Relaxed structures from a DFT study of NO adsorbed on Co/Si-terminated CoSi(100) precovered with 15.4 Si per nm²

They can include metastable forms and reference structures, such as a clean host or a free molecule. Learned potentials proposed many of the starting structures, and made any amorphous part.

A slab (Co48NOSi66), relaxed in rev-vdW-DF2 with the first 48 atoms held:
116
Lattice="12.4992 0 0 -3.1248 9.3744 0 0 0 25" pbc="T T F"
Co 0 2.219 6
Co 6.25 2.219 6
Co 3.125 5.344 6
Co 9.374 5.344 6
Co 0 8.469 6
Co 6.25 8.469 6
Si 0.983 0 6.055
Si 7.232 0 6.055
Si 4.107 3.125 6.055
Si 10.357 3.125 6.055
Si 0.983 6.25 6.055
Si 7.232 6.25 6.055
Si 4.687 0.58 6.874
Si 10.937 0.58 6.874
Co 2.468 1.562 6.929
Co 8.718 1.562 6.929
Si 1.562 3.704 6.874
Si 7.812 3.704 6.874
Co -0.657 4.687 6.929
Co 5.593 4.687 6.929
Si -1.562 6.829 6.874
Si 4.687 6.829 6.874
Co 2.468 7.812 6.929
Co 8.718 7.812 6.929
Co 4.687 2.468 8.21
Co 10.937 2.468 8.21
Co 1.562 5.593 8.21
Co 7.812 5.593 8.21
Co -1.562 8.718 8.21
Co 4.687 8.718 8.21
Si 0.58 1.562 8.264
Si 6.829 1.562 8.264
Si 3.704 4.687 8.264
Si 9.954 4.687 8.264
Si 0.58 7.812 8.264
Si 6.829 7.812 8.264
Co 5.344 0 9.139
Co 11.594 0 9.139
Si 3.125 0.983 9.084
Si 9.374 0.983 9.084
Co 2.219 3.125 9.139
Co 8.469 3.125 9.139
Si 0 4.107 9.084
Si 6.25 4.107 9.084
Co -0.906 6.25 9.139
Co 5.344 6.25 9.139
Si 3.125 7.232 9.084
Si 9.374 7.232 9.084
Co -0.008 2.214 10.412
Co 3.149 5.342 10.436
Co 9.354 5.319 10.435
Co 0.01 8.466 10.424
Co 6.246 8.465 10.435
Si 0.998 0.002 10.468
Si 7.235 0.011 10.507
Co 6.251 2.214 10.452
Si 4.123 3.127 10.487
Si 10.338 3.119 10.481
Si 7.23 6.248 10.493
Si 0.992 6.253 10.467
Si 4.701 0.59 11.296
Si 10.938 0.571 11.273
Co 2.508 1.58 11.338
Si 1.561 3.7 11.266
Si 7.805 3.703 11.321
Co -0.674 4.681 11.313
Si -1.568 6.829 11.252
Si 4.712 6.836 11.309
Co 2.486 7.811 11.342
Co 8.734 7.816 11.307
Co 8.7 1.559 11.413
Co 5.598 4.701 11.378
Si 0.618 1.58 12.636
Co 1.604 5.524 12.62
Co -1.526 8.707 12.624
Co 10.931 2.399 12.653
Co 4.688 2.462 12.745
Si 3.729 4.656 12.749
Co 7.792 5.605 12.692
Si 6.895 7.844 12.738
Co 4.743 8.674 12.72
Si 9.921 4.613 12.796
Si 0.58 7.75 12.754
Si 6.821 1.514 12.856
Si -0.071 4.063 13.419
Co -0.966 6.191 13.439
Si 9.412 7.133 13.413
Si 3.137 0.893 13.473
Si 6.272 4.033 13.511
Si 3.128 7.154 13.453
Co 2.144 9.273 13.515
Co 8.608 9.364 13.523
Si 9.388 0.931 13.591
Co 2.07 3.115 13.619
Co 8.387 3.085 13.643
Co 5.338 6.246 13.716
Si 11.448 1.849 14.865
Si 2.149 5.299 14.938
Si -1.915 9.249 15.003
Si 4.534 2.589 15.111
Si 7.711 6.195 15.079
Si 5.144 8.425 15.074
Si -0.547 7.365 15.346
Si 6.263 0.221 15.527
Si 9.191 4.434 15.525
Si 4.426 4.937 15.466
Si 1.769 7.772 15.487
Si -1.068 5.127 15.591
Si 0.672 3.448 15.687
Si 8.457 8.413 15.715
Si 2.364 1.834 15.768
Si 8.194 2.464 15.939
Si 9.762 0.692 16.071
N 5.739 1.772 16.16
Si 5.774 6.559 16.429
O 6.728 2.655 16.779

A slab (Co48NOSi66), relaxed in rev-vdW-DF2 with the first 48 atoms held:
116
Lattice="12.4992 0 0 -3.1248 9.3744 0 0 0 25" pbc="T T F"
Co 0 2.219 6
Co 6.25 2.219 6
Co 3.125 5.344 6
Co 9.374 5.344 6
Co 0 8.469 6
Co 6.25 8.469 6
Si 0.983 0 6.055
Si 7.232 0 6.055
Si 4.107 3.125 6.055
Si 10.357 3.125 6.055
Si 0.983 6.25 6.055
Si 7.232 6.25 6.055
Si 4.687 0.58 6.874
Si 10.937 0.58 6.874
Co 2.468 1.562 6.929
Co 8.718 1.562 6.929
Si 1.562 3.704 6.874
Si 7.812 3.704 6.874
Co -0.657 4.687 6.929
Co 5.593 4.687 6.929
Si -1.562 6.829 6.874
Si 4.687 6.829 6.874
Co 2.468 7.812 6.929
Co 8.718 7.812 6.929
Co 4.687 2.468 8.21
Co 10.937 2.468 8.21
Co 1.562 5.593 8.21
Co 7.812 5.593 8.21
Co -1.562 8.718 8.21
Co 4.687 8.718 8.21
Si 0.58 1.562 8.264
Si 6.829 1.562 8.264
Si 3.704 4.687 8.264
Si 9.954 4.687 8.264
Si 0.58 7.812 8.264
Si 6.829 7.812 8.264
Co 5.344 0 9.139
Co 11.594 0 9.139
Si 3.125 0.983 9.084
Si 9.374 0.983 9.084
Co 2.219 3.125 9.139
Co 8.469 3.125 9.139
Si 0 4.107 9.084
Si 6.25 4.107 9.084
Co -0.906 6.25 9.139
Co 5.344 6.25 9.139
Si 3.125 7.232 9.084
Si 9.374 7.232 9.084
Co 0.015 2.21 10.422
Co 6.243 2.208 10.43
Co 3.128 5.339 10.45
Co 9.371 5.343 10.427
Co 0.003 8.461 10.441
Co 6.247 8.453 10.426
Si 4.106 3.135 10.481
Si 10.363 3.131 10.459
Si 0.992 6.256 10.498
Si 7.237 6.26 10.482
Si -2.131 9.373 10.479
Si 4.106 9.36 10.487
Si 4.69 0.583 11.283
Si 10.94 0.57 11.266
Co 8.714 1.551 11.329
Si 1.573 3.71 11.305
Si 7.812 3.719 11.264
Co -0.645 4.687 11.316
Co 5.598 4.705 11.346
Si -1.55 6.835 11.285
Si 4.696 6.82 11.309
Co 2.48 1.566 11.357
Co 2.487 7.814 11.355
Co 8.736 7.83 11.355
Co 10.964 2.408 12.608
Si 0.602 1.529 12.697
Si 6.83 1.526 12.74
Co 4.675 2.482 12.651
Si 9.962 4.653 12.743
Co 1.619 5.57 12.726
Co 7.826 5.603 12.659
Si 6.858 7.805 12.708
Co 4.726 8.643 12.693
Co -1.563 8.71 12.687
Si 3.742 4.676 12.776
Si 0.594 7.795 12.788
Si 9.334 0.939 13.443
Co 8.443 3.09 13.45
Si 6.304 3.997 13.438
Si -0.032 4.07 13.424
Co 5.308 0.029 13.524
Si 3.151 0.878 13.484
Co -0.944 6.208 13.506
Si 9.405 7.141 13.478
Si 3.107 7.221 13.532
Co 11.533 0 13.645
Co 2.132 3.055 13.64
Co 5.421 6.187 13.717
Si 11.542 2.002 14.846
Si 4.326 2.818 14.985
Si 7.683 6.008 15.029
Si 1.999 5.547 15.107
Si 5.149 8.094 15.115
Si -1.713 9.076 15.057
Si 6.106 1.36 15.362
Si 9.088 4.172 15.376
Si -1.198 4.935 15.546
Si 4.288 5.09 15.471
Si 8.383 2.007 15.619
Si -0.472 7.136 15.57
Si 2.893 8.492 15.596
Si 10.07 0.251 15.717
Si 0.794 3.474 15.717
Si 8.733 8.097 15.826
Si 2.373 1.755 15.87
N 1.145 6.762 16.123
Si 5.888 6.346 16.549
O 1.941 7.781 16.789

A slab (Co48NOSi66), relaxed in rev-vdW-DF2 with the first 48 atoms held:
116
Lattice="12.4992 0 0 -3.1248 9.3744 0 0 0 25" pbc="T T F"
Co 0 2.219 6
Co 6.25 2.219 6
Co 3.125 5.344 6
Co 9.374 5.344 6
Co 0 8.469 6
Co 6.25 8.469 6
Si 0.983 0 6.055
Si 7.232 0 6.055
Si 4.107 3.125 6.055
Si 10.357 3.125 6.055
Si 0.983 6.25 6.055
Si 7.232 6.25 6.055
Si 4.687 0.58 6.874
Si 10.937 0.58 6.874
Co 2.468 1.562 6.929
Co 8.718 1.562 6.929
Si 1.562 3.704 6.874
Si 7.812 3.704 6.874
Co -0.657 4.687 6.929
Co 5.593 4.687 6.929
Si -1.562 6.829 6.874
Si 4.687 6.829 6.874
Co 2.468 7.812 6.929
Co 8.718 7.812 6.929
Co 4.687 2.468 8.21
Co 10.937 2.468 8.21
Co 1.562 5.593 8.21
Co 7.812 5.593 8.21
Co -1.562 8.718 8.21
Co 4.687 8.718 8.21
Si 0.58 1.562 8.264
Si 6.829 1.562 8.264
Si 3.704 4.687 8.264
Si 9.954 4.687 8.264
Si 0.58 7.812 8.264
Si 6.829 7.812 8.264
Co 5.344 0 9.139
Co 11.594 0 9.139
Si 3.125 0.983 9.084
Si 9.374 0.983 9.084
Co 2.219 3.125 9.139
Co 8.469 3.125 9.139
Si 0 4.107 9.084
Si 6.25 4.107 9.084
Co -0.906 6.25 9.139
Co 5.344 6.25 9.139
Si 3.125 7.232 9.084
Si 9.374 7.232 9.084
Co -0.005 2.212 10.413
Co 6.251 2.208 10.448
Co 3.144 5.344 10.434
Co 9.358 5.326 10.428
Co 0.013 8.469 10.431
Co 6.248 8.467 10.43
Si 1 0.001 10.474
Si 7.233 0.01 10.501
Si 4.123 3.119 10.49
Si 10.341 3.118 10.479
Si 0.988 6.257 10.473
Si 7.233 6.257 10.485
Si 4.706 0.587 11.315
Si 10.941 0.571 11.273
Co 2.512 1.573 11.349
Si 1.56 3.694 11.265
Si 7.8 3.707 11.3
Co -0.673 4.679 11.316
Si -1.566 6.831 11.261
Si 4.708 6.837 11.303
Co 8.741 7.821 11.311
Co 8.707 1.555 11.388
Co 5.59 4.702 11.363
Co 2.472 7.824 11.36
Si 0.616 1.58 12.646
Co 1.59 5.512 12.616
Co -1.521 8.709 12.644
Co 4.707 2.447 12.746
Co 10.929 2.394 12.651
Si 3.722 4.649 12.738
Co 7.79 5.622 12.669
Si 6.896 7.852 12.735
Co 4.738 8.677 12.695
Si 9.921 4.63 12.771
Si 0.579 7.758 12.78
Si 6.833 1.493 12.858
Si -0.079 4.047 13.431
Si 3.129 7.143 13.444
Si 9.407 7.146 13.44
Si 3.153 0.894 13.495
Co 8.39 3.102 13.549
Si 6.27 4.061 13.485
Co -0.977 6.178 13.451
Co 8.598 9.372 13.536
Si 9.367 0.93 13.575
Co 2.071 3.112 13.623
Co 2.162 9.27 13.628
Co 5.324 6.273 13.695
Si 11.395 1.839 14.889
Si 2.151 5.22 14.93
Si -1.919 9.261 15.025
Si 7.733 6.179 15.055
Si 5.132 8.342 15.064
Si 4.766 2.634 15.151
Si 4.448 4.963 15.442
Si -0.683 7.288 15.417
Si 9.098 4.342 15.488
Si 1.641 7.58 15.466
Si -1.125 5.021 15.566
Si 2.522 1.835 15.731
Si 7.894 2.419 15.718
Si 0.704 3.358 15.708
Si 8.4 8.434 15.704
Si 3.093 9.246 15.758
Si 9.585 0.757 16.045
N 6.179 2.308 16.232
Si 5.831 6.528 16.437
O 5.996 1.024 16.972
